Relaxed structures from a DFT study of Sb on Hf's site in HfZrO4 (Pc)

They can include metastable forms and reference structures, such as a clean host or a free molecule. Learned potentials proposed many of the starting structures, and made any amorphous part.

A periodic cell (Hf23O96SbZr24, charge -1), relaxed in r2SCAN:
144
Lattice="-5.2808 -10.1022 5.078 -5.2348 5.0511 -10.1561 5.2962 -5.0511 -10.1561" pbc="T T T"
Zr -0.103 -1.164 -17.782
O -1.536 -5.047 -16.612
O -1.37 0.26 -16.503
O -0.637 -1.978 -15.889
Hf -2.438 -6.237 -15.217
Sb 0.239 -3.711 -15.177
Hf -2.433 -1.144 -15.241
O -3.847 -5.259 -13.967
O -3.811 -0.179 -13.972
O -1.189 0.224 -13.964
O -1.281 -4.91 -13.895
O -4.544 -7.941 -13.414
O -1.896 -7.263 -13.409
O -4.533 -2.882 -13.419
O 0.748 -2.858 -13.353
O -1.903 -2.158 -13.418
Zr -2.75 -8.93 -12.69
Zr -5.384 -6.229 -12.692
Zr -0.127 -6.224 -12.699
Zr -2.757 -3.882 -12.702
Zr 2.534 -3.893 -12.675
Zr -0.151 -1.142 -12.684
Zr -2.762 1.195 -12.694
O -3.993 -10.275 -11.421
O -1.362 -9.901 -11.413
O -4.003 -5.235 -11.41
O 1.254 -5.241 -11.392
O 3.894 -4.87 -11.407
O -1.37 -4.847 -11.384
O -4.009 -0.185 -11.436
O -1.383 0.198 -11.41
O -3.32 -7.906 -10.856
O -3.32 -2.86 -10.851
O -5.944 -2.187 -10.881
O -0.685 -2.177 -10.863
O -3.323 2.193 -10.862
O -5.941 -7.222 -10.847
O -0.685 -7.233 -10.85
O 1.949 -2.873 -10.84
Hf -5.064 -8.926 -10.165
Hf 0.207 -8.926 -10.163
Hf 0.196 -3.874 -10.153
Hf -2.435 -1.178 -10.156
Hf -5.063 1.168 -10.159
Hf -2.407 -11.253 -10.149
Hf -2.427 -6.218 -10.149
Hf 2.834 -6.232 -10.142
Hf -5.057 -3.865 -10.143
O -3.827 -10.292 -8.891
O -1.188 -9.901 -8.886
O -3.81 -5.235 -8.884
O 1.444 -5.243 -8.882
O -6.438 -4.87 -8.892
O -1.183 -4.857 -8.876
O 4.076 -4.852 -8.897
O -3.826 -0.167 -8.944
O -6.451 0.196 -8.914
O -1.185 0.182 -8.891
O -7.17 -2.209 -8.388
O -1.925 -12.272 -8.335
O -4.562 -7.939 -8.332
O 0.692 -7.94 -8.34
O -7.195 -7.204 -8.325
O -1.933 -7.21 -8.326
O 3.341 -7.21 -8.307
O -4.553 -2.887 -8.312
O 0.705 -2.881 -8.331
O -1.92 -2.165 -8.338
O -4.56 2.16 -8.303
Zr -0.146 -11.291 -7.615
Zr -2.776 -8.917 -7.613
Zr 2.475 -8.941 -7.624
Zr -5.399 -6.231 -7.616
Zr -0.139 -6.232 -7.62
Zr -8.025 -3.87 -7.62
Zr -2.769 -3.857 -7.596
Zr 2.491 -3.858 -7.623
Zr -5.404 -1.167 -7.581
Zr -0.128 -1.172 -7.612
Zr -2.765 1.139 -7.619
O -3.817 -0.401 -6.461
O -4.039 -10.286 -6.332
O 1.161 -10.272 -6.329
O -1.426 -9.92 -6.334
O -4.024 -5.259 -6.334
O -9.287 -5.245 -6.334
O 1.239 -5.236 -6.337
O -6.655 -4.866 -6.333
O -1.382 -4.868 -6.338
O -1.318 0.23 -6.329
O -0.715 -12.301 -5.782
O -3.337 -7.915 -5.777
O 1.959 -7.92 -5.774
O -5.967 -7.245 -5.787
O -0.703 -7.24 -5.793
O -8.608 -2.866 -5.797
O 1.928 -2.858 -5.779
O -5.947 -2.203 -5.756
O -0.697 -2.186 -5.798
O -3.258 2.205 -5.798
O -3.288 -2.941 -5.706
Hf 0.192 -13.982 -5.082
Hf -2.453 -11.28 -5.077
Hf -5.079 -8.923 -5.07
Hf 0.172 -8.924 -5.075
Hf -7.701 -6.232 -5.071
Hf -2.446 -6.22 -5.082
Hf -5.07 -3.883 -5.062
Hf 0.183 -3.872 -5.083
Hf -2.434 -1.169 -5.088
O -3.835 -10.295 -3.812
O -1.211 -9.907 -3.813
O -3.831 -5.265 -3.804
O -9.097 -5.244 -3.817
O -6.461 -4.88 -3.807
O -1.2 -4.864 -3.821
O -3.778 -0.242 -3.751
O -1.18 0.184 -3.808
O -4.568 -7.948 -3.252
O -7.188 -7.233 -3.259
O -1.933 -7.22 -3.267
O 0.697 -2.882 -3.262
O -1.939 -12.254 -3.246
O -4.578 -2.906 -3.224
O -1.913 -2.183 -3.23
Zr -2.775 -8.922 -2.538
Zr -5.411 -6.243 -2.529
Zr -0.149 -6.23 -2.546
Zr -2.785 -3.869 -2.544
Zr -0.148 -1.187 -2.531
O -4.01 -10.299 -1.259
O -1.393 -9.903 -1.258
O -4.028 -5.239 -1.257
O -1.397 -4.858 -1.271
O -3.343 -7.912 -0.719
O -5.948 -7.206 -0.677
O -3.341 -2.871 -0.687
O -0.711 -2.176 -0.68
Hf -2.451 -11.273 -0.002
Hf -5.077 -8.925 -0.001
Hf -2.447 -6.225 -0.004
O -3.837 -10.289 1.263
O -3.855 -5.262 1.264
O -4.585 -7.943 1.834
